Relaxed crystal structures

Sn2MoO4 (P4/nmm), relaxed in r2SCAN+rVV10:
{"group": "P4/nmm", "origin": 2, "cell": {"a": 4.06, "c": 12.827}, "sites": [["Sn", "2c", 0.25, 0.25, 0.2289], ["Sn", "2c", 0.25, 0.25, 0.5818], ["Mo", "2a", 0.75, 0.25, 0], ["O", "2b", 0.75, 0.25, 0.5], ["O", "2c", 0.25, 0.25, 0.0067], ["O", "4f", 0.75, 0.25, 0.1507]]}

Sn2MoO4 (Pbam), relaxed in r2SCAN+rVV10:
{"group": "Pbam", "cell": {"a": 9.114, "b": 8.317, "c": 5.571}, "sites": [["Mo", "4f", 0, 0.5, 0.2167], ["Sn", "4g", 0.15, 0.1419, 0], ["Sn", "4h", 0.8254, 0.1445, 0.5], ["O", "8i", 0.6541, 0.1689, 0.2455], ["O", "4g", 0.1153, 0.648, 0], ["O", "4h", 0.1192, 0.6054, 0.5]]}

Sn2MoO4 (P21/c), relaxed in r2SCAN+rVV10:
{"group": "P2_1/c", "cell": {"a": 15.736, "b": 4.89, "c": 5.682, "beta": 93.1}, "sites": [["Mo", "4e", 0.069, 0.9899, 0.9077], ["O", "4e", 0.0345, 0.2248, 0.1774], ["O", "4e", 0.1176, 0.7098, 0.128], ["O", "4e", 0.1882, 0.3308, 0.4107], ["Sn", "4e", 0.2363, 1.002, 0.6029], ["Sn", "4e", 0.4148, 0.0027, 0.1605], ["O", "4e", 0.4627, 0.6819, 0.3621]]}

Sn2MoO4 (P21/c), relaxed in r2SCAN+rVV10:
{"group": "P2_1/c", "cell": {"a": 31.395, "b": 4.869, "c": 5.69, "beta": 92.81}, "sites": [["Mo", "4e", 0.0408, 0.0094, 0.8578], ["Mo", "4e", 0.1103, 0.9916, 0.675], ["Sn", "4e", 0.1943, 0.0007, 0.3686], ["Sn", "4e", 0.2837, 0.0035, 0.9255], ["Sn", "4e", 0.3692, 0.9966, 0.6033], ["Sn", "4e", 0.4572, 0.0034, 0.161], ["O", "4e", 0.0167, 0.3006, 0.649], ["O", "4e", 0.0587, 0.7791, 0.5897], ["O", "4e", 0.0931, 0.2237, 0.9473], ["O", "4e", 0.1349, 0.7106, 0.8951], ["O", "4e", 0.1701, 0.33, 0.1761], ["O", "4e", 0.3077, 0.6828, 0.1275], ["O", "4e", 0.3451, 0.3165, 0.4007], ["O", "4e", 0.4814, 0.684, 0.364]]}

Sn2MoO4 (P21/c), relaxed in r2SCAN+rVV10:
{"group": "P2_1/c", "cell": {"a": 29.087, "b": 4.891, "c": 5.626, "beta": 93.91}, "sites": [["Sn", "2a", 0, 0, 0], ["Sn", "4e", 0.0905, -0.0021, 0.7118], ["Sn", "4e", 0.3473, 0.0047, 0.9525], ["Sn", "4e", 0.4411, 0.0051, 0.4822], ["Sn", "2b", 0.5, 0, 0], ["Mo", "4e", 0.1807, 0.0088, 0.4285], ["Mo", "4e", 0.256, 0.9898, 0.2506], ["O", "4e", 0.0267, 0.6859, 0.211], ["O", "4e", 0.0639, 0.315, 0.5012], ["O", "4e", 0.1175, 0.6804, 0.9196], ["O", "4e", 0.154, 0.2984, 0.2129], ["O", "4e", 0.1998, 0.7785, 0.1578], ["O", "4e", 0.2368, 0.2215, 0.5216], ["O", "4e", 0.2825, 0.7067, 0.4701], ["O", "4e", 0.3198, 0.333, 0.7599]]}

Sn2MoO4 (Pbcn), relaxed in r2SCAN+rVV10:
{"group": "Pbcn", "cell": {"a": 9.979, "b": 8.432, "c": 4.841}, "sites": [["Mo", "4c", 0, 0.0677, 0.25], ["Sn", "8d", 0.3376, 0.158, 0.2669], ["O", "8d", 0.1382, 0.2268, 0.3823], ["O", "8d", 0.1184, 0.1031, 0.9039]]}

MoO2 (Pbcn), no spin, relaxed in r2SCAN+rVV10:
{"group": "Pbcn", "cell": {"a": 4.804, "b": 5.663, "c": 4.722}, "sites": [["Mo", "4c", 0, 0.1053, 0.25], ["O", "8d", 0.251, 0.3565, 0.4022]]}

Sn2MoO4 (P42/m), relaxed in r2SCAN+rVV10:
{"group": "P4_2/m", "cell": {"a": 8.706, "c": 5.617}, "sites": [["Sn", "4j", 0.1293, 0.1715, 0], ["Sn", "4j", 0.3394, 0.6506, 0], ["Mo", "4i", 0, 0.5, 0.2874], ["O", "4j", 0.0973, 0.6244, 0], ["O", "4j", 0.3781, 0.1404, 0], ["O", "8k", 0.1625, 0.3401, 0.2593]]}

Sn2MoO4 (P21/c), relaxed in r2SCAN+rVV10:
{"group": "P2_1/c", "cell": {"a": 16.13, "b": 4.916, "c": 5.653, "beta": 100.06}, "sites": [["Mo", "4e", 0.0682, 0.99, 0.9306], ["O", "4e", 0.0343, 0.2236, 0.1901], ["O", "4e", 0.1164, 0.7083, 0.1664], ["O", "4e", 0.186, 0.3328, 0.4755], ["Sn", "4e", 0.2337, 0.0032, 0.6822], ["Sn", "4e", 0.4156, 0.0011, 0.2845], ["O", "4e", 0.4643, 0.6842, 0.113]]}

Sn2MoO4 (P1), relaxed in r2SCAN+rVV10:
{"group": "P1", "cell": {"a": 9.834, "b": 5.705, "c": 13.692, "alpha": 92.89, "beta": 79.47, "gamma": 90.02}, "sites": [["Mo", "1a", 0.1487, 0, 0], ["Mo", "1a", 0.9248, 0.2237, 0.003], ["Mo", "1a", 0.9249, 0.7766, 0.0031], ["Mo", "1a", 0.6487, 0.499, -0.0025], ["Mo", "1a", 0.4259, 0.7215, -0.0055], ["Mo", "1a", 0.4258, 0.2763, -0.0056], ["O", "1a", -0.0258, 0.0129, 0.1081], ["O", "1a", 0.4715, 0.5112, 0.1009], ["O", "1a", 0.351, -0.0098, 0.9223], ["O", "1a", 0.8533, 0.4911, 0.9281], ["O", "1a", 0.4792, 0.0085, 0.0715], ["O", "1a", 0.728, 0.7565, 0.0784], ["O", "1a", 0.7279, 0.2606, 0.0777], ["O", "1a", 0.98, 0.5092, 0.0803], ["O", "1a", 0.2326, 0.2582, 0.0748], ["O", "1a", 0.2328, 0.7605, 0.0751], ["O", "1a", 0.8583, -0.0114, 0.9113], ["O", "1a", 0.103, 0.235, 0.9091], ["O", "1a", 0.1032, 0.7423, 0.9095], ["O", "1a", 0.3576, 0.4883, 0.9028], ["O", "1a", 0.6084, 0.7347, 0.9044], ["O", "1a", 0.6082, 0.2418, 0.9035], ["Sn", "1a", 0.6153, 0.0195, 0.1715], ["Sn", "1a", 0.1293, 0.5217, 0.1735], ["Sn", "1a", 0.7221, -0.0226, 0.8113], ["Sn", "1a", 0.2047, 0.477, 0.8116], ["Sn", "1a", 0.1785, 0.1726, 0.3965], ["Sn", "1a", 0.445, 0.6716, 0.3838], ["Sn", "1a", 0.7052, 0.1711, 0.3929], ["Sn", "1a", 0.9247, 0.6754, 0.4053], ["Sn", "1a", 0.1489, 0.8436, 0.5913], ["Sn", "1a", 0.4049, 0.3413, 0.5793], ["Sn", "1a", 0.6215, 0.8481, 0.5915], ["Sn", "1a", 0.8795, 0.3493, 0.602], ["O", "1a", 0.5238, 0.3672, 0.4349], ["O", "1a", 0.5906, 0.8717, 0.4424], ["O", "1a", 0.0092, 0.3796, 0.4617], ["O", "1a", 0.0754, 0.8751, 0.4573], ["O", "1a", 0.3183, 0.6384, 0.5262], ["O", "1a", 0.2507, 0.1427, 0.5316], ["O", "1a", 0.8018, 0.6508, 0.5492], ["O", "1a", 0.7356, 0.1475, 0.5434]]}

TiSn2O4 (P21/c), no spin, relaxed in r2SCAN+rVV10:
{"group": "P2_1/c", "cell": {"a": 31.88, "b": 4.695, "c": 5.612, "beta": 93.74}, "sites": [["Ti", "4e", 0.0391, -0.0014, 0.8856], ["Ti", "4e", 0.1143, 0.9993, 0.5896], ["Sn", "4e", 0.1954, -0.0105, 0.3114], ["Sn", "4e", 0.2845, 0.0155, 0.8872], ["Sn", "4e", 0.3698, 0.9844, 0.5767], ["Sn", "4e", 0.4573, 0.0158, 0.1553], ["O", "4e", 0.0155, 0.3099, 0.6425], ["O", "4e", 0.0612, 0.8058, 0.5928], ["O", "4e", 0.0922, 0.1966, 0.8805], ["O", "4e", 0.1365, 0.7076, 0.8366], ["O", "4e", 0.1712, 0.3273, 0.116], ["O", "4e", 0.3077, 0.6793, 0.0886], ["O", "4e", 0.3466, 0.3199, 0.3749], ["O", "4e", 0.4806, 0.6808, 0.3577]]}

TiSn2O4 (P42/mbc), no spin, relaxed in r2SCAN+rVV10:
{"group": "P4_2/mbc", "cell": {"a": 8.484, "c": 5.897}, "sites": [["Ti", "4d", 0, 0.5, 0.25], ["Sn", "8h", 0.147, 0.1617, 0], ["O", "8g", 0.3361, 0.8361, 0.25], ["O", "8h", 0.0978, 0.6206, 0]]}

Sn2MoO4 (P21/c), relaxed in HSE06+D3:
{"group": "P2_1/c", "cell": {"a": 30.585, "b": 4.827, "c": 5.665, "beta": 92.27}, "sites": [["Mo", "4e", 0.0416, 0.011, 0.8549], ["Mo", "4e", 0.1116, 0.9905, 0.6734], ["Sn", "4e", 0.1973, 0.0006, 0.3637], ["Sn", "4e", 0.2832, 0.0038, 0.9253], ["Sn", "4e", 0.3708, 0.9962, 0.6012], ["Sn", "4e", 0.4562, 0.0037, 0.162], ["O", "4e", 0.0172, 0.2995, 0.6476], ["O", "4e", 0.0594, 0.7788, 0.5867], ["O", "4e", 0.0945, 0.2234, 0.9466], ["O", "4e", 0.1366, 0.712, 0.8923], ["O", "4e", 0.1725, 0.3298, 0.1716], ["O", "4e", 0.3079, 0.6839, 0.1276], ["O", "4e", 0.3461, 0.3154, 0.3983], ["O", "4e", 0.481, 0.685, 0.3652]]}

Sn2MoO4 (P42/m), relaxed in HSE06+D3:
{"group": "P4_2/m", "cell": {"a": 8.632, "c": 5.567}, "sites": [["Sn", "4j", 0.1267, 0.1709, 0], ["Sn", "4j", 0.3412, 0.649, 0], ["Mo", "4i", 0, 0.5, 0.2882], ["O", "4j", 0.0977, 0.624, 0], ["O", "4j", 0.3776, 0.1397, 0], ["O", "8k", 0.1626, 0.3403, 0.2595]]}
